Relaxed structures from a DFT study of the MnP-type PtSi(010) / 7 atomic planes of Ta-terminated rock-salt TaN(111) / MnP-type PtSi(010) junction

They can include metastable forms and reference structures, such as a clean host or a free molecule. Learned potentials proposed many of the starting structures, and made any amorphous part.

The stack (12 N, 28 Pt, 28 Si and 16 Ta atoms), relaxed in r2SCAN under constraints:
84
Lattice="5.5391 0 0 0 6.04 0 0 0 47" pbc="T T F"
Pt 3.721 0.672 6.5
Pt 0.951 1.352 6.5
Si 4.742 3.015 6.5
Si 1.972 5.049 6.5
Si 2.766 2.029 8.303
Pt 1.017 3.692 8.303
Pt 3.787 4.372 8.303
Si 5.536 6.035 8.303
Pt 3.721 0.672 10.105
Pt 0.951 1.352 10.105
Si 4.742 3.015 10.105
Si 1.972 5.049 10.105
Si 2.764 2.022 11.909
Pt 1.012 3.701 11.905
Pt 3.781 4.358 11.915
Si 5.525 6.034 11.9
Pt 3.719 0.661 13.711
Pt 0.95 1.364 13.681
Si 4.729 3.005 13.712
Si 1.955 5.055 13.713
Si 2.745 2.043 15.504
Pt 0.98 3.765 15.508
Pt 3.753 4.302 15.494
Si 0.012 6.036 15.504
Pt 3.798 0.597 17.114
Pt 1.023 1.451 17.183
Si 4.621 2.966 17.373
Si 1.838 5.145 17.373
Ta 0.729 3.296 19.409
Ta 3.408 4.716 19.399
Ta 0.427 0.203 19.517
Ta 3.267 1.76 19.455
N 1.489 1.715 20.646
N 1.56 4.793 20.619
N 4.001 0.239 20.784
N 3.833 3.229 20.908
Ta 5.087 1.777 21.843
Ta 5.082 4.729 21.879
Ta 2.063 0.21 22.092
Ta 2.023 3.254 22.071
N 3.245 4.758 23.113
N 3.184 1.726 23.187
N 0.081 0.247 23.337
N 0.017 3.245 23.387
Ta 1.193 1.781 24.454
Ta 1.237 4.752 24.472
Ta 3.71 0.183 24.658
Ta 3.73 3.279 24.651
N 4.975 4.775 25.583
N 4.798 1.745 25.729
N 1.739 0.262 25.891
N 1.671 3.222 25.979
Ta 5.463 0.202 27.043
Ta 2.874 1.724 26.95
Ta 5.384 3.363 27.137
Ta 2.556 4.713 27.155
Si 3.065 3.112 29.21
Si 0.441 4.885 29.192
Pt 2.007 0.7 29.296
Pt 4.782 1.442 29.327
Si 3.806 0.031 30.999
Si 1.035 2.062 31.015
Pt 4.824 3.758 31.089
Pt 2.06 4.396 31.083
Pt 4.779 1.387 32.842
Si 0.257 5.103 32.847
Pt 2.011 0.72 32.865
Si 3.025 3.048 32.858
Si 3.824 0.042 34.648
Pt 4.846 3.738 34.645
Si 1.05 2.071 34.653
Pt 2.075 4.413 34.659
Pt 2.011 0.715 36.452
Pt 4.78 1.395 36.452
Si 3.032 3.058 36.452
Si 0.262 5.091 36.452
Si 3.825 0.038 38.255
Si 1.056 2.071 38.255
Pt 4.846 3.735 38.255
Pt 2.077 4.414 38.255
Pt 2.011 0.715 40.057
Pt 4.78 1.395 40.057
Si 3.032 3.058 40.057
Si 0.262 5.091 40.057

The stack (12 N, 28 Pt, 28 Si and 16 Ta atoms), relaxed in r2SCAN under constraints:
84
Lattice="5.5391 0 0 0 6.04 0 0 0 47" pbc="T T F"
Pt 3.721 0.672 6.5
Pt 0.951 1.352 6.5
Si 4.742 3.015 6.5
Si 1.972 5.049 6.5
Si 2.766 2.029 8.303
Pt 1.017 3.692 8.303
Pt 3.787 4.372 8.303
Si 5.536 6.035 8.303
Pt 3.721 0.672 10.105
Pt 0.951 1.352 10.105
Si 4.742 3.015 10.105
Si 1.972 5.049 10.105
Si 5.535 0.003 11.91
Si 2.755 2.031 11.9
Pt 1.012 3.706 11.918
Pt 3.782 4.364 11.902
Pt 3.72 0.66 13.677
Pt 0.95 1.363 13.715
Si 4.725 3.01 13.712
Si 1.96 5.06 13.712
Si 2.786 2.026 15.504
Pt 0.984 3.763 15.491
Pt 3.748 4.297 15.51
Si 5.51 6.019 15.504
Pt 1.028 1.426 17.104
Pt 3.79 0.57 17.19
Si 4.608 2.913 17.374
Si 1.848 5.097 17.373
Ta 0.5 0.269 19.45
Ta 0.63 3.355 19.397
Ta 3.496 4.776 19.415
Ta 3.189 1.821 19.525
N 4.269 0.314 20.632
N 4.312 3.274 20.633
N 1.212 1.804 20.785
N 1.048 4.832 20.91
Ta 2.304 0.261 21.835
Ta 2.301 3.359 21.869
Ta 4.838 1.814 22.089
Ta 4.787 4.821 22.069
N 0.467 0.296 23.125
N 0.431 3.321 23.188
N 2.826 1.804 23.328
N 2.79 4.829 23.392
Ta 4.009 0.304 24.447
Ta 3.959 3.311 24.427
Ta 0.956 1.766 24.647
Ta 0.953 4.864 24.681
N 2.209 0.293 25.606
N 2.045 3.321 25.731
N 4.485 1.85 25.884
N 4.527 4.81 25.884
Ta 0.068 3.304 26.992
Ta 5.3 0.349 27.101
Ta 2.627 1.77 27.119
Ta 2.757 4.856 27.067
Si 1.409 0.027 29.143
Si 4.188 2.212 29.142
Pt 5.005 4.555 29.326
Pt 2.228 3.698 29.411
Pt 5.047 0.828 31.007
Pt 2.272 1.362 31.025
Si 0.471 3.098 31.012
Si 3.286 5.146 31.012
Si 1.296 0.065 32.803
Si 4.07 2.115 32.804
Pt 2.306 3.762 32.801
Pt 5.075 4.465 32.839
Pt 5.012 0.761 34.615
Pt 2.244 1.419 34.598
Si 0.501 3.094 34.617
Si 3.259 5.122 34.606
Si 1.283 0.076 36.411
Si 4.052 2.109 36.411
Pt 2.304 3.772 36.411
Pt 5.073 4.452 36.411
Pt 5.007 0.752 38.214
Pt 2.238 1.432 38.214
Si 0.489 3.096 38.214
Si 3.259 5.129 38.214
Si 1.283 0.076 40.016
Si 4.052 2.109 40.016
Pt 2.304 3.772 40.016
Pt 5.073 4.452 40.016

The stack (12 N, 28 Pt, 28 Si and 16 Ta atoms), relaxed in r2SCAN under constraints:
84
Lattice="5.5391 0 0 0 6.04 0 0 0 47" pbc="T T F"
Pt 3.721 0.672 6.5
Pt 0.951 1.352 6.5
Si 4.742 3.015 6.5
Si 1.972 5.049 6.5
Si 2.766 2.029 8.303
Pt 1.017 3.692 8.303
Pt 3.787 4.372 8.303
Si 5.536 6.035 8.303
Pt 3.721 0.672 10.105
Pt 0.951 1.352 10.105
Si 4.742 3.015 10.105
Si 1.972 5.049 10.105
Si 2.764 2.023 11.909
Pt 1.012 3.702 11.905
Pt 3.781 4.359 11.915
Si 5.525 6.035 11.901
Pt 3.72 0.663 13.711
Pt 0.95 1.366 13.681
Si 4.729 3.007 13.712
Si 1.955 5.057 13.712
Si 2.745 2.046 15.504
Pt 0.98 3.769 15.508
Pt 3.754 4.302 15.494
Si 0.012 6.039 15.504
Pt 3.798 0.598 17.112
Pt 1.021 1.456 17.183
Si 4.619 2.966 17.373
Si 1.838 5.15 17.374
Ta 0.723 3.294 19.413
Ta 3.404 4.713 19.4
Ta 0.422 0.202 19.513
Ta 3.264 1.758 19.454
N 1.487 1.715 20.642
N 1.553 4.793 20.619
N 3.989 0.234 20.786
N 3.835 3.224 20.91
Ta 5.082 1.763 21.846
Ta 5.079 4.721 21.884
Ta 2.062 0.217 22.087
Ta 2.015 3.256 22.069
N 3.236 4.756 23.117
N 3.184 1.736 23.18
N 0.048 0.234 23.34
N 0.037 3.231 23.397
Ta 1.194 1.702 24.453
Ta 1.234 4.772 24.477
Ta 3.722 0.189 24.652
Ta 3.711 3.276 24.654
N 4.966 4.753 25.587
N 4.797 1.719 25.731
N 1.72 3.223 25.904
N 1.685 0.26 25.971
Ta 2.871 1.768 26.949
Ta 5.449 3.277 27.047
Ta 5.384 0.117 27.135
Ta 2.553 4.806 27.16
Si 3.049 0.371 29.209
Si 0.436 4.638 29.192
Pt 4.769 2.033 29.329
Pt 1.996 2.779 29.299
Si 1.021 1.414 31.016
Si 3.799 3.445 31.003
Pt 2.051 5.121 31.083
Pt 4.814 5.757 31.096
Si 3.013 0.43 32.859
Pt 4.768 2.09 32.854
Pt 2.001 2.757 32.86
Si 0.248 4.414 32.851
Si 1.041 1.407 34.654
Si 3.811 3.437 34.652
Pt 2.063 5.105 34.658
Pt 4.835 5.779 34.65
Si 3.021 0.419 36.454
Pt 4.77 2.083 36.454
Pt 2 2.763 36.454
Si 0.252 4.426 36.454
Si 1.045 1.406 38.257
Si 3.815 3.439 38.257
Pt 2.066 5.103 38.257
Pt 4.836 5.783 38.257
Si 3.021 0.419 40.06
Pt 4.77 2.083 40.06
Pt 2 2.763 40.06
Si 0.252 4.426 40.06

One of the parted halves (12 N, 14 Pt, 14 Si and 16 Ta atoms), relaxed in r2SCAN with the first 12 atoms held:
56
Lattice="5.5391 0 0 0 6.04 0 0 0 47" pbc="T T F"
Pt 3.721 0.672 6.5
Pt 0.951 1.352 6.5
Si 4.742 3.015 6.5
Si 1.972 5.049 6.5
Si 2.766 2.029 8.303
Pt 1.017 3.692 8.303
Pt 3.787 4.372 8.303
Si 5.536 6.035 8.303
Pt 3.721 0.672 10.105
Pt 0.951 1.352 10.105
Si 4.742 3.015 10.105
Si 1.972 5.049 10.105
Si 5.535 0.002 11.911
Si 2.756 2.03 11.901
Pt 1.013 3.706 11.921
Pt 3.783 4.363 11.901
Pt 3.721 0.661 13.679
Pt 0.951 1.363 13.715
Si 4.726 3.007 13.708
Si 1.961 5.059 13.716
Si 2.78 2.028 15.506
Pt 0.985 3.767 15.503
Pt 3.751 4.296 15.499
Si 5.516 6.023 15.507
Pt 1.027 1.432 17.122
Pt 3.791 0.569 17.182
Si 4.604 2.917 17.369
Si 1.844 5.108 17.378
Ta 0.627 3.348 19.403
Ta 3.485 4.769 19.41
Ta 0.489 0.266 19.466
Ta 3.183 1.815 19.511
N 4.237 0.31 20.643
N 4.311 3.276 20.624
N 1.217 1.792 20.79
N 1.05 4.831 20.92
Ta 2.301 0.255 21.851
Ta 2.294 3.337 21.887
Ta 4.805 1.823 22.09
Ta 4.762 4.82 22.074
N 0.402 0.297 23.173
N 0.437 3.308 23.154
N 2.834 1.777 23.336
N 2.794 4.824 23.39
Ta 3.949 0.275 24.502
Ta 3.974 3.298 24.465
Ta 0.953 1.808 24.672
Ta 0.952 4.814 24.67
N 2.193 3.3 25.639
N 2.115 0.294 25.716
N 4.519 1.804 25.907
N 4.502 4.799 25.922
Ta 0.059 0.288 26.914
Ta 5.443 3.305 27.018
Ta 2.654 1.818 27.088
Ta 2.65 4.797 27.086

One of the parted halves (14 Pt and 14 Si atoms), relaxed in r2SCAN with the first 12 atoms held:
28
Lattice="5.5391 0 0 0 6.04 0 0 0 47" pbc="T T F"
Si 1.283 0.076 36.411
Si 4.052 2.109 36.411
Pt 2.304 3.772 36.411
Pt 5.073 4.452 36.411
Pt 5.007 0.752 38.214
Pt 2.238 1.432 38.214
Si 0.489 3.096 38.214
Si 3.259 5.129 38.214
Si 1.283 0.076 40.016
Si 4.052 2.109 40.016
Pt 2.304 3.772 40.016
Pt 5.073 4.452 40.016
Si 4.042 2.241 29.211
Si 1.275 5.986 29.208
Pt 2.223 3.796 29.447
Pt 4.994 4.433 29.445
Pt 5.013 0.811 31.013
Pt 2.245 1.378 31.005
Si 0.516 3.076 31.01
Si 3.287 5.152 31.01
Si 1.282 0.066 32.79
Si 4.052 2.119 32.797
Pt 2.298 3.776 32.841
Pt 5.067 4.449 32.847
Pt 5.021 0.766 34.609
Pt 2.253 1.417 34.601
Si 0.498 3.089 34.622
Si 3.266 5.134 34.62
